Relaxed structures from a DFT study of SiBrCl adsorbed on Si-terminated C49-TiSi2(021) (axes a < c < b)

They can include metastable forms and reference structures, such as a clean host or a free molecule. Learned potentials proposed many of the starting structures, and made any amorphous part.

A slab (BrClSi61Ti30), relaxed in rev-vdW-DF2 with the first 50 atoms held:
93
Lattice="11.7086 0 0 -1.6479 11.592 0 0 0 25" pbc="T T F"
Si 1.822 2.099 6
Si 10.859 4.418 6
Si 8.188 6.736 6
Si 5.517 9.055 6
Si 2.845 11.373 6
Si 8.806 2.053 6.371
Si 6.135 4.371 6.371
Si 3.464 6.689 6.371
Si 0.793 9.008 6.371
Si 9.83 11.326 6.371
Ti 7.108 0.096 7.026
Ti 4.437 2.414 7.026
Ti 1.766 4.732 7.026
Ti -0.906 7.051 7.026
Ti 8.132 9.369 7.026
Ti 11.299 2.226 7.299
Ti 8.627 4.544 7.299
Ti 5.956 6.863 7.299
Ti 3.285 9.181 7.299
Ti 0.614 11.499 7.299
Si 9.6 0.269 7.954
Si 6.929 2.587 7.954
Si 4.258 4.906 7.954
Si 1.586 7.224 7.954
Si -1.085 9.543 7.954
Si 4.876 0.222 8.325
Si 2.205 2.541 8.325
Si -0.466 4.859 8.325
Si 8.571 7.177 8.325
Si 5.9 9.496 8.325
Si 0.732 0.844 9.162
Si 9.77 3.162 9.162
Si 7.098 5.481 9.162
Si 4.427 7.799 9.162
Si 1.756 10.117 9.162
Si 7.717 0.797 9.533
Si 5.045 3.115 9.533
Si 2.374 5.434 9.533
Si -0.297 7.752 9.533
Si 8.74 10.07 9.533
Ti 3.347 1.158 10.188
Ti 0.676 3.477 10.188
Ti 9.713 5.795 10.188
Ti 7.042 8.114 10.188
Ti 4.371 10.432 10.188
Ti 10.209 0.97 10.46
Ti 7.538 3.289 10.46
Ti 4.866 5.607 10.46
Ti 2.195 7.926 10.46
Ti -0.476 10.244 10.46
Si 5.842 1.343 11.136
Si 3.172 3.653 11.137
Si 0.5 5.973 11.134
Si 9.536 8.292 11.137
Si 6.874 10.609 11.136
Si 1.147 1.316 11.515
Si 10.189 3.646 11.512
Si 7.508 5.958 11.515
Si 4.826 8.246 11.489
Si 2.142 10.575 11.489
Si 8.72 1.953 12.308
Si 6.044 4.26 12.325
Si 3.366 6.561 12.319
Si 0.68 8.893 12.319
Si 9.733 11.22 12.325
Si 3.928 1.858 12.822
Si 1.255 4.141 12.816
Si 10.29 6.463 12.816
Si 7.653 8.787 12.822
Si 4.952 11.102 12.759
Ti 11.254 2.177 13.334
Ti 8.585 4.493 13.334
Ti 3.212 9.098 13.267
Ti 5.909 6.815 13.359
Ti 0.573 11.447 13.359
Ti 6.485 2.051 13.591
Ti 3.796 4.364 13.617
Ti 1.124 6.691 13.617
Ti 10.152 9.009 13.617
Ti 7.484 11.346 13.591
Si 4.76 0.031 14.311
Si 5.727 9.354 14.311
Si 2.123 2.444 14.369
Si -0.544 4.769 14.364
Si 8.487 7.083 14.369
Si 8.895 2.154 14.619
Si 6.222 4.464 14.639
Si 3.548 6.79 14.636
Si 0.881 9.105 14.636
Si 9.91 11.425 14.639
Si 4.508 10.591 15.954
Cl 7.201 0.202 17.308
Br 3.332 9.235 17.356

A slab (BrClSi61Ti30), relaxed in rev-vdW-DF2 with the first 50 atoms held:
93
Lattice="11.7086 0 0 -1.6479 11.592 0 0 0 25" pbc="T T F"
Si 1.822 2.099 6
Si 10.859 4.418 6
Si 8.188 6.736 6
Si 5.517 9.055 6
Si 2.845 11.373 6
Si 8.806 2.053 6.371
Si 6.135 4.371 6.371
Si 3.464 6.689 6.371
Si 0.793 9.008 6.371
Si 9.83 11.326 6.371
Ti 7.108 0.096 7.026
Ti 4.437 2.414 7.026
Ti 1.766 4.732 7.026
Ti -0.906 7.051 7.026
Ti 8.132 9.369 7.026
Ti 11.299 2.226 7.299
Ti 8.627 4.544 7.299
Ti 5.956 6.863 7.299
Ti 3.285 9.181 7.299
Ti 0.614 11.499 7.299
Si 9.6 0.269 7.954
Si 6.929 2.587 7.954
Si 4.258 4.906 7.954
Si 1.586 7.224 7.954
Si -1.085 9.543 7.954
Si 4.876 0.222 8.325
Si 2.205 2.541 8.325
Si -0.466 4.859 8.325
Si 8.571 7.177 8.325
Si 5.9 9.496 8.325
Si 0.732 0.844 9.162
Si 9.77 3.162 9.162
Si 7.098 5.481 9.162
Si 4.427 7.799 9.162
Si 1.756 10.117 9.162
Si 7.717 0.797 9.533
Si 5.045 3.115 9.533
Si 2.374 5.434 9.533
Si -0.297 7.752 9.533
Si 8.74 10.07 9.533
Ti 3.347 1.158 10.188
Ti 0.676 3.477 10.188
Ti 9.713 5.795 10.188
Ti 7.042 8.114 10.188
Ti 4.371 10.432 10.188
Ti 10.209 0.97 10.46
Ti 7.538 3.289 10.46
Ti 4.866 5.607 10.46
Ti 2.195 7.926 10.46
Ti -0.476 10.244 10.46
Si 5.838 1.329 11.134
Si 3.174 3.647 11.126
Si 0.506 5.977 11.141
Si 9.556 8.291 11.096
Si 6.852 10.627 11.103
Si 1.142 1.307 11.512
Si 10.142 3.596 11.496
Si 7.48 5.922 11.49
Si 4.803 8.251 11.495
Si 2.169 10.583 11.517
Si 8.688 1.922 12.331
Si 6.013 4.24 12.322
Si 3.348 6.567 12.332
Si 0.703 8.891 12.332
Si 9.729 11.2 12.335
Si 7.618 8.778 12.63
Si 3.912 1.804 12.803
Si 1.276 4.122 12.802
Si 10.299 6.491 12.821
Si 4.942 11.108 12.834
Ti 11.242 2.123 13.339
Ti 5.908 6.809 13.314
Ti 0.553 11.426 13.34
Ti 8.528 4.481 13.359
Ti 3.231 9.118 13.388
Ti 10.142 8.994 13.544
Ti 7.476 11.299 13.545
Ti 6.443 2.031 13.611
Ti 3.781 4.352 13.605
Ti 1.102 6.674 13.654
Si 11.006 4.582 14.174
Si 8.37 7.1 14.284
Si 5.847 9.296 14.28
Si 4.783 0.116 14.373
Si 2.128 2.421 14.37
Si 6.191 4.45 14.646
Si 3.568 6.758 14.648
Si 0.853 9.111 14.65
Si 8.858 2.121 14.656
Si 9.924 11.433 14.702
Si 8.147 9.382 15.294
Br 0.208 5.674 16.036
Cl 8.249 9.491 17.378

A slab (BrClSi61Ti30), relaxed in rev-vdW-DF2 with the first 50 atoms held:
93
Lattice="11.7086 0 0 -1.6479 11.592 0 0 0 25" pbc="T T F"
Si 1.822 2.099 6
Si 10.859 4.418 6
Si 8.188 6.736 6
Si 5.517 9.055 6
Si 2.845 11.373 6
Si 8.806 2.053 6.371
Si 6.135 4.371 6.371
Si 3.464 6.689 6.371
Si 0.793 9.008 6.371
Si 9.83 11.326 6.371
Ti 7.108 0.096 7.026
Ti 4.437 2.414 7.026
Ti 1.766 4.732 7.026
Ti -0.906 7.051 7.026
Ti 8.132 9.369 7.026
Ti 11.299 2.226 7.299
Ti 8.627 4.544 7.299
Ti 5.956 6.863 7.299
Ti 3.285 9.181 7.299
Ti 0.614 11.499 7.299
Si 9.6 0.269 7.954
Si 6.929 2.587 7.954
Si 4.258 4.906 7.954
Si 1.586 7.224 7.954
Si -1.085 9.543 7.954
Si 4.876 0.222 8.325
Si 2.205 2.541 8.325
Si -0.466 4.859 8.325
Si 8.571 7.177 8.325
Si 5.9 9.496 8.325
Si 0.732 0.844 9.162
Si 9.77 3.162 9.162
Si 7.098 5.481 9.162
Si 4.427 7.799 9.162
Si 1.756 10.117 9.162
Si 7.717 0.797 9.533
Si 5.045 3.115 9.533
Si 2.374 5.434 9.533
Si -0.297 7.752 9.533
Si 8.74 10.07 9.533
Ti 3.347 1.158 10.188
Ti 0.676 3.477 10.188
Ti 9.713 5.795 10.188
Ti 7.042 8.114 10.188
Ti 4.371 10.432 10.188
Ti 10.209 0.97 10.46
Ti 7.538 3.289 10.46
Ti 4.866 5.607 10.46
Ti 2.195 7.926 10.46
Ti -0.476 10.244 10.46
Si 5.841 1.337 11.137
Si 3.179 3.654 11.136
Si 0.499 5.98 11.136
Si 9.539 8.289 11.137
Si 6.867 10.61 11.135
Si 1.131 1.291 11.49
Si 10.156 3.62 11.49
Si 7.513 5.954 11.515
Si 4.847 8.283 11.512
Si 2.166 10.595 11.515
Si 8.694 1.937 12.319
Si 6.038 4.265 12.324
Si 3.378 6.59 12.306
Si 0.701 8.897 12.324
Si 9.732 11.198 12.319
Si 3.957 1.832 12.825
Si 1.258 4.147 12.76
Si 10.295 6.494 12.825
Si 7.622 8.778 12.816
Si 4.947 11.1 12.816
Ti 11.227 2.143 13.268
Ti 5.911 6.814 13.334
Ti 3.243 9.13 13.334
Ti 8.588 4.492 13.359
Ti 0.568 11.453 13.359
Ti 6.457 2.055 13.617
Ti 3.79 4.392 13.59
Ti 1.143 6.689 13.59
Ti 10.163 9 13.617
Ti 7.49 11.328 13.618
Si 2.03 2.401 14.311
Si -0.58 4.666 14.311
Si 4.793 0.128 14.37
Si 8.489 7.082 14.37
Si 5.822 9.407 14.364
Si 8.894 2.153 14.635
Si 6.215 4.471 14.639
Si 3.552 6.791 14.617
Si 0.88 9.101 14.639
Si 9.917 11.427 14.635
Si 0.803 3.623 15.963
Cl -0.293 2.361 17.236
Br 1.92 4.911 17.457

A slab (BrClSi61Ti30), relaxed in rev-vdW-DF2 with the first 50 atoms held:
93
Lattice="11.7086 0 0 -1.6479 11.592 0 0 0 25" pbc="T T F"
Si 1.822 2.099 6
Si 10.859 4.418 6
Si 8.188 6.736 6
Si 5.517 9.055 6
Si 2.845 11.373 6
Si 8.806 2.053 6.371
Si 6.135 4.371 6.371
Si 3.464 6.689 6.371
Si 0.793 9.008 6.371
Si 9.83 11.326 6.371
Ti 7.108 0.096 7.026
Ti 4.437 2.414 7.026
Ti 1.766 4.732 7.026
Ti -0.906 7.051 7.026
Ti 8.132 9.369 7.026
Ti 11.299 2.226 7.299
Ti 8.627 4.544 7.299
Ti 5.956 6.863 7.299
Ti 3.285 9.181 7.299
Ti 0.614 11.499 7.299
Si 9.6 0.269 7.954
Si 6.929 2.587 7.954
Si 4.258 4.906 7.954
Si 1.586 7.224 7.954
Si -1.085 9.543 7.954
Si 4.876 0.222 8.325
Si 2.205 2.541 8.325
Si -0.466 4.859 8.325
Si 8.571 7.177 8.325
Si 5.9 9.496 8.325
Si 0.732 0.844 9.162
Si 9.77 3.162 9.162
Si 7.098 5.481 9.162
Si 4.427 7.799 9.162
Si 1.756 10.117 9.162
Si 7.717 0.797 9.533
Si 5.045 3.115 9.533
Si 2.374 5.434 9.533
Si -0.297 7.752 9.533
Si 8.74 10.07 9.533
Ti 3.347 1.158 10.188
Ti 0.676 3.477 10.188
Ti 9.713 5.795 10.188
Ti 7.042 8.114 10.188
Ti 4.371 10.432 10.188
Ti 10.209 0.97 10.46
Ti 7.538 3.289 10.46
Ti 4.866 5.607 10.46
Ti 2.195 7.926 10.46
Ti -0.476 10.244 10.46
Si 3.164 3.678 11.114
Si 0.498 5.974 11.136
Si 9.542 8.281 11.109
Si 6.868 10.614 11.125
Si 5.843 1.328 11.151
Si 1.156 1.335 11.515
Si 10.192 3.643 11.518
Si 7.516 5.968 11.517
Si 4.828 8.287 11.527
Si 2.172 10.572 11.522
Si 8.73 1.946 12.321
Si 6.042 4.277 12.321
Si 3.361 6.586 12.315
Si 9.758 11.232 12.321
Si 0.712 8.916 12.382
Si 7.64 8.773 12.737
Si 3.892 1.881 12.757
Si 1.248 4.146 12.8
Si 10.283 6.455 12.793
Si 5 11.068 12.836
Ti 11.265 2.165 13.349
Ti 8.579 4.495 13.334
Ti 5.9 6.82 13.347
Ti 0.585 11.457 13.347
Ti 3.264 9.126 13.426
Ti 10.119 8.989 13.537
Ti 6.497 2.092 13.6
Ti 3.786 4.368 13.611
Ti 1.101 6.676 13.605
Ti 7.518 11.31 13.609
Si 4.818 0.284 14.255
Si 8.47 7.094 14.338
Si 5.948 9.337 14.348
Si 2.095 2.475 14.363
Si -0.558 4.756 14.351
Si 8.911 2.142 14.634
Si 6.217 4.478 14.635
Si 3.506 6.75 14.631
Si 9.95 11.37 14.648
Si 0.681 9.034 14.748
Si 1.717 10.885 15.808
Br 3.535 9.538 16.52
Cl 2.679 0.108 17.594

A slab (BrClSi61Ti30), relaxed in rev-vdW-DF2 with the first 50 atoms held:
93
Lattice="11.7086 0 0 -1.6479 11.592 0 0 0 25" pbc="T T F"
Si 1.822 2.099 6
Si 10.859 4.418 6
Si 8.188 6.736 6
Si 5.517 9.055 6
Si 2.845 11.373 6
Si 8.806 2.053 6.371
Si 6.135 4.371 6.371
Si 3.464 6.689 6.371
Si 0.793 9.008 6.371
Si 9.83 11.326 6.371
Ti 7.108 0.096 7.026
Ti 4.437 2.414 7.026
Ti 1.766 4.732 7.026
Ti -0.906 7.051 7.026
Ti 8.132 9.369 7.026
Ti 11.299 2.226 7.299
Ti 8.627 4.544 7.299
Ti 5.956 6.863 7.299
Ti 3.285 9.181 7.299
Ti 0.614 11.499 7.299
Si 9.6 0.269 7.954
Si 6.929 2.587 7.954
Si 4.258 4.906 7.954
Si 1.586 7.224 7.954
Si -1.085 9.543 7.954
Si 4.876 0.222 8.325
Si 2.205 2.541 8.325
Si -0.466 4.859 8.325
Si 8.571 7.177 8.325
Si 5.9 9.496 8.325
Si 0.732 0.844 9.162
Si 9.77 3.162 9.162
Si 7.098 5.481 9.162
Si 4.427 7.799 9.162
Si 1.756 10.117 9.162
Si 7.717 0.797 9.533
Si 5.045 3.115 9.533
Si 2.374 5.434 9.533
Si -0.297 7.752 9.533
Si 8.74 10.07 9.533
Ti 3.347 1.158 10.188
Ti 0.676 3.477 10.188
Ti 9.713 5.795 10.188
Ti 7.042 8.114 10.188
Ti 4.371 10.432 10.188
Ti 10.209 0.97 10.46
Ti 7.538 3.289 10.46
Ti 4.866 5.607 10.46
Ti 2.195 7.926 10.46
Ti -0.476 10.244 10.46
Si 5.842 1.338 11.14
Si 3.174 3.657 11.129
Si 0.503 5.972 11.139
Si 9.539 8.292 11.132
Si 6.867 10.611 11.132
Si 1.127 1.299 11.499
Si 10.18 3.64 11.514
Si 7.516 5.958 11.512
Si 4.841 8.279 11.512
Si 2.171 10.591 11.514
Si 8.705 1.944 12.322
Si 6.053 4.262 12.324
Si 3.368 6.593 12.324
Si 0.699 8.892 12.322
Si 9.729 11.21 12.327
Si 3.916 1.835 12.849
Si 1.265 4.136 12.846
Si 10.285 6.466 12.8
Si 7.621 8.781 12.802
Si 4.956 11.092 12.798
Ti 11.231 2.171 13.335
Ti 8.576 4.487 13.343
Ti 5.913 6.813 13.334
Ti 3.236 9.121 13.344
Ti 0.569 11.425 13.334
Ti 6.458 2.044 13.618
Ti 3.82 4.402 13.604
Ti 1.115 6.681 13.617
Ti 10.153 9.003 13.611
Ti 7.485 11.319 13.611
Si 4.81 0.094 14.348
Si 2.003 2.311 14.359
Si -0.58 4.777 14.353
Si 8.491 7.091 14.364
Si 5.825 9.404 14.364
Si 8.884 2.138 14.638
Si 6.219 4.488 14.641
Si 3.568 6.786 14.642
Si 0.865 9.095 14.638
Si 9.909 11.416 14.645
Si 3.194 3.689 15.973
Cl 1.813 4.593 17.256
Br 4.37 2.353 17.373
